Relaxed structures from a DFT study of CH3C(C)CH adsorbed on Si-terminated Mo5Si3(110)

They can include metastable forms and reference structures, such as a clean host or a free molecule. Learned potentials proposed many of the starting structures, and made any amorphous part.

A slab (C4H4Mo30Si24), relaxed in rev-vdW-DF2 with the first 21 atoms held:
62
Lattice="10.0396 0 0 -0.743 10.012 0 0 0 22.5" pbc="T T F"
Si 9.141 0.834 6
Si 7.344 2.503 6
Si 5.547 4.172 6
Si 3.75 5.84 6
Si 1.953 7.509 6
Si 0.156 9.178 6
Mo 6.842 0.161 7.01
Mo 1.4 1.508 7.01
Mo 3.248 3.498 7.01
Mo 7.846 4.845 7.01
Mo -0.346 6.835 7.01
Mo 4.251 8.183 7.01
Si 4.121 0.834 7.129
Si 0.527 4.172 7.129
Si 6.973 7.509 7.129
Mo 8.93 2.409 8.058
Mo 5.758 2.597 8.058
Mo 5.335 5.746 8.058
Mo 2.164 5.935 8.058
Mo 1.741 9.083 8.058
Mo 8.61 9.272 8.058
Mo 4.988 0.014 9.434
Si 0.79 0.828 9.386
Si 7.468 0.821 9.371
Si 3.862 4.176 9.408
Si 7.201 4.191 9.374
Mo -0.369 5.003 9.418
Mo 7.844 6.698 9.425
Si 0.271 7.516 9.376
Si 3.62 7.501 9.394
Mo 6.076 8.327 9.424
Mo 3.232 1.667 9.452
Mo 1.397 3.364 9.49
Mo 8.952 2.438 10.702
Mo 5.77 2.562 10.695
Mo 2.107 5.914 10.726
Mo 1.738 9.106 10.724
Mo 8.597 9.277 10.72
Mo 5.308 5.751 10.787
Mo 6.796 0.125 11.721
Mo 7.891 4.864 11.71
Mo -0.377 6.85 11.73
Mo 4.248 8.252 11.749
Si 4.085 0.86 11.84
Mo 1.32 1.501 11.818
Si 6.959 7.515 11.815
Mo 3.356 3.49 11.881
Si 0.455 4.268 11.914
Si 7.365 2.48 12.708
Si 5.673 4.14 12.701
Si 1.919 7.559 12.736
Si 9.083 0.826 12.752
Si 3.638 5.925 12.767
Si 0.123 9.18 12.791
C 1.527 3.213 13.033
C 2.454 3.486 14.087
C 3.361 4.58 14.056
H 2.293 1.476 14.875
H 4.109 4.548 14.86
C 2.605 2.475 15.205
H 3.637 2.429 15.582
H 1.947 2.772 16.039

A slab (C4H4Mo30Si24), relaxed in rev-vdW-DF2 with the first 21 atoms held:
62
Lattice="10.0396 0 0 -0.743 10.012 0 0 0 22.5" pbc="T T F"
Si 9.141 0.834 6
Si 7.344 2.503 6
Si 5.547 4.172 6
Si 3.75 5.84 6
Si 1.953 7.509 6
Si 0.156 9.178 6
Mo 6.842 0.161 7.01
Mo 1.4 1.508 7.01
Mo 3.248 3.498 7.01
Mo 7.846 4.845 7.01
Mo -0.346 6.835 7.01
Mo 4.251 8.183 7.01
Si 4.121 0.834 7.129
Si 0.527 4.172 7.129
Si 6.973 7.509 7.129
Mo 8.93 2.409 8.058
Mo 5.758 2.597 8.058
Mo 5.335 5.746 8.058
Mo 2.164 5.935 8.058
Mo 1.741 9.083 8.058
Mo 8.61 9.272 8.058
Mo 5.002 0.024 9.424
Si 0.758 0.83 9.391
Si 7.466 0.856 9.399
Mo 3.234 1.652 9.427
Mo 1.408 3.357 9.418
Si 3.884 4.164 9.389
Si 7.212 4.167 9.365
Mo -0.359 5.005 9.404
Si 0.279 7.518 9.382
Si 3.618 7.52 9.376
Mo 6.083 8.34 9.433
Mo 7.851 6.711 9.494
Mo 5.337 5.805 10.718
Mo 2.157 5.947 10.739
Mo 1.755 9.099 10.736
Mo 8.963 2.416 10.767
Mo 5.758 2.593 10.78
Mo 8.553 9.238 10.765
Mo 1.426 1.549 11.729
Mo 3.176 3.474 11.729
Mo 7.928 4.858 11.729
Mo 4.266 8.22 11.728
Mo 6.815 0.099 11.751
Si 4.128 0.845 11.826
Si 0.536 4.183 11.792
Mo -0.262 6.851 11.765
Si 6.869 7.465 12.016
Si 5.456 4.213 12.692
Si 9.14 0.836 12.784
Si 7.344 2.454 12.803
Si 3.728 5.847 12.766
Si 1.983 7.55 12.816
Si 0.189 9.225 12.754
C 7.909 6.466 13.319
C 7.021 4.12 13.667
H 8.723 7.136 13.714
C 7.942 5.169 13.999
H 9.401 3.85 14.9
H -0.138 5.569 14.872
C 9.045 4.888 14.991
H 8.642 5.007 16.011

A slab (C4H4Mo30Si24), relaxed in rev-vdW-DF2 with the first 21 atoms held:
62
Lattice="10.0396 0 0 -0.743 10.012 0 0 0 22.5" pbc="T T F"
Si 9.141 0.834 6
Si 7.344 2.503 6
Si 5.547 4.172 6
Si 3.75 5.84 6
Si 1.953 7.509 6
Si 0.156 9.178 6
Mo 6.842 0.161 7.01
Mo 1.4 1.508 7.01
Mo 3.248 3.498 7.01
Mo 7.846 4.845 7.01
Mo -0.346 6.835 7.01
Mo 4.251 8.183 7.01
Si 4.121 0.834 7.129
Si 0.527 4.172 7.129
Si 6.973 7.509 7.129
Mo 8.93 2.409 8.058
Mo 5.758 2.597 8.058
Mo 5.335 5.746 8.058
Mo 2.164 5.935 8.058
Mo 1.741 9.083 8.058
Mo 8.61 9.272 8.058
Mo 5.004 0.012 9.408
Si 0.763 0.822 9.377
Si 7.486 0.829 9.398
Mo 3.234 1.661 9.426
Mo 1.417 3.348 9.426
Si 3.871 4.169 9.407
Si 7.22 4.16 9.387
Mo -0.359 4.991 9.408
Mo 7.845 6.685 9.428
Si 0.272 7.527 9.398
Si 3.614 7.508 9.387
Mo 6.086 8.319 9.428
Mo 5.34 5.751 10.747
Mo 8.953 2.431 10.77
Mo 5.733 2.588 10.752
Mo 2.157 5.909 10.752
Mo 1.761 9.109 10.77
Mo 8.599 9.261 10.779
Mo 6.781 0.133 11.74
Mo 7.86 4.87 11.736
Mo -0.37 6.773 11.74
Mo 4.274 8.199 11.736
Si 4.168 0.787 11.775
Mo 1.467 1.58 11.773
Si 0.475 4.216 11.775
Si 6.977 7.514 11.838
Mo 3.209 3.456 11.876
Si 9.067 0.827 12.774
Si 7.324 2.496 12.772
Si 5.566 4.186 12.777
Si 3.762 5.861 12.777
Si 1.947 7.489 12.772
Si 0.154 9.104 12.774
C 0.602 0.65 13.721
C 2.202 2.376 13.693
H 2.881 3.111 14.176
C 1.452 1.568 14.5
C 1.446 1.569 15.999
H 1.736 0.579 16.389
H 0.433 1.778 16.381
H 2.138 2.323 16.401

A slab (C4H4Mo30Si24), relaxed in rev-vdW-DF2 with the first 21 atoms held:
62
Lattice="10.0396 0 0 -0.743 10.012 0 0 0 22.5" pbc="T T F"
Si 9.141 0.834 6
Si 7.344 2.503 6
Si 5.547 4.172 6
Si 3.75 5.84 6
Si 1.953 7.509 6
Si 0.156 9.178 6
Mo 6.842 0.161 7.01
Mo 1.4 1.508 7.01
Mo 3.248 3.498 7.01
Mo 7.846 4.845 7.01
Mo -0.346 6.835 7.01
Mo 4.251 8.183 7.01
Si 4.121 0.834 7.129
Si 0.527 4.172 7.129
Si 6.973 7.509 7.129
Mo 8.93 2.409 8.058
Mo 5.758 2.597 8.058
Mo 5.335 5.746 8.058
Mo 2.164 5.935 8.058
Mo 1.741 9.083 8.058
Mo 8.61 9.272 8.058
Si 3.6 7.481 9.315
Mo 5.007 0.013 9.42
Si 0.774 0.82 9.389
Si 7.458 0.824 9.428
Mo 3.237 1.662 9.41
Mo 1.403 3.354 9.437
Si 3.866 4.195 9.402
Si 7.206 4.17 9.389
Mo -0.353 4.984 9.437
Mo 7.864 6.689 9.41
Si 0.304 7.504 9.402
Mo 6.088 8.331 9.42
Mo 8.924 2.403 10.748
Mo 5.747 2.568 10.771
Mo 5.369 5.763 10.789
Mo 2.18 5.951 10.795
Mo 1.756 9.118 10.79
Mo 8.581 9.259 10.771
Mo 4.277 8.21 11.568
Mo 1.402 1.544 11.739
Mo 7.881 4.849 11.739
Si 4.04 0.918 11.775
Mo 3.236 3.496 11.757
Si 0.53 4.174 11.846
Mo -0.347 6.824 11.757
Si 7.062 7.434 11.775
Mo 6.811 0.127 11.971
Si 9.156 0.831 12.797
Si 7.34 2.518 12.797
Si 5.549 4.158 12.804
Si 3.79 5.84 12.805
Si 1.948 7.548 12.805
Si 0.142 9.18 12.804
C 5 8.99 13.355
C 3.382 7.246 14.155
C 4.388 8.333 14.405
H 2.978 6.811 15.086
C 4.686 8.663 15.847
H 5.43 9.467 15.912
H 5.074 7.779 16.381
H 3.772 8.984 16.375

A slab (C4H4Mo30Si24), relaxed in rev-vdW-DF2 with the first 21 atoms held:
62
Lattice="10.0396 0 0 -0.743 10.012 0 0 0 22.5" pbc="T T F"
Si 9.141 0.834 6
Si 7.344 2.503 6
Si 5.547 4.172 6
Si 3.75 5.84 6
Si 1.953 7.509 6
Si 0.156 9.178 6
Mo 6.842 0.161 7.01
Mo 1.4 1.508 7.01
Mo 3.248 3.498 7.01
Mo 7.846 4.845 7.01
Mo -0.346 6.835 7.01
Mo 4.251 8.183 7.01
Si 4.121 0.834 7.129
Si 0.527 4.172 7.129
Si 6.973 7.509 7.129
Mo 8.93 2.409 8.058
Mo 5.758 2.597 8.058
Mo 5.335 5.746 8.058
Mo 2.164 5.935 8.058
Mo 1.741 9.083 8.058
Mo 8.61 9.272 8.058
Mo 5.004 0.014 9.426
Si 0.784 0.832 9.368
Si 7.463 0.84 9.376
Mo 3.239 1.653 9.426
Mo 1.41 3.352 9.431
Si 3.876 4.162 9.368
Si 7.23 4.19 9.404
Si 0.262 7.497 9.402
Si 3.621 7.512 9.376
Mo 6.083 8.335 9.399
Mo -0.349 4.985 9.501
Mo 7.853 6.692 9.497
Mo 8.951 2.433 10.694
Mo 5.768 2.603 10.718
Mo 5.303 5.761 10.717
Mo 2.142 5.912 10.694
Mo 1.735 9.071 10.718
Mo 8.593 9.3 10.716
Mo 6.835 0.123 11.721
Mo 1.421 1.493 11.726
Mo 3.267 3.478 11.728
Mo 4.286 8.191 11.723
Si 4.126 0.829 11.825
Si 6.949 7.527 11.807
Si 0.732 3.987 11.927
Mo 7.7 4.818 11.883
Mo -0.325 6.981 11.89
Si 9.135 0.866 12.722
Si 3.717 5.84 12.724
Si 7.337 2.457 12.758
Si 5.466 4.127 12.805
C 9.61 5.043 12.806
Si 2 7.518 12.759
Si 0.19 9.267 12.803
C 7.913 6.649 13.326
C 8.934 5.745 13.812
H 7.392 7.167 14.145
C 9.192 5.578 15.286
H 0.225 5.425 15.466
H 8.659 4.684 15.648
H 8.844 6.448 15.86
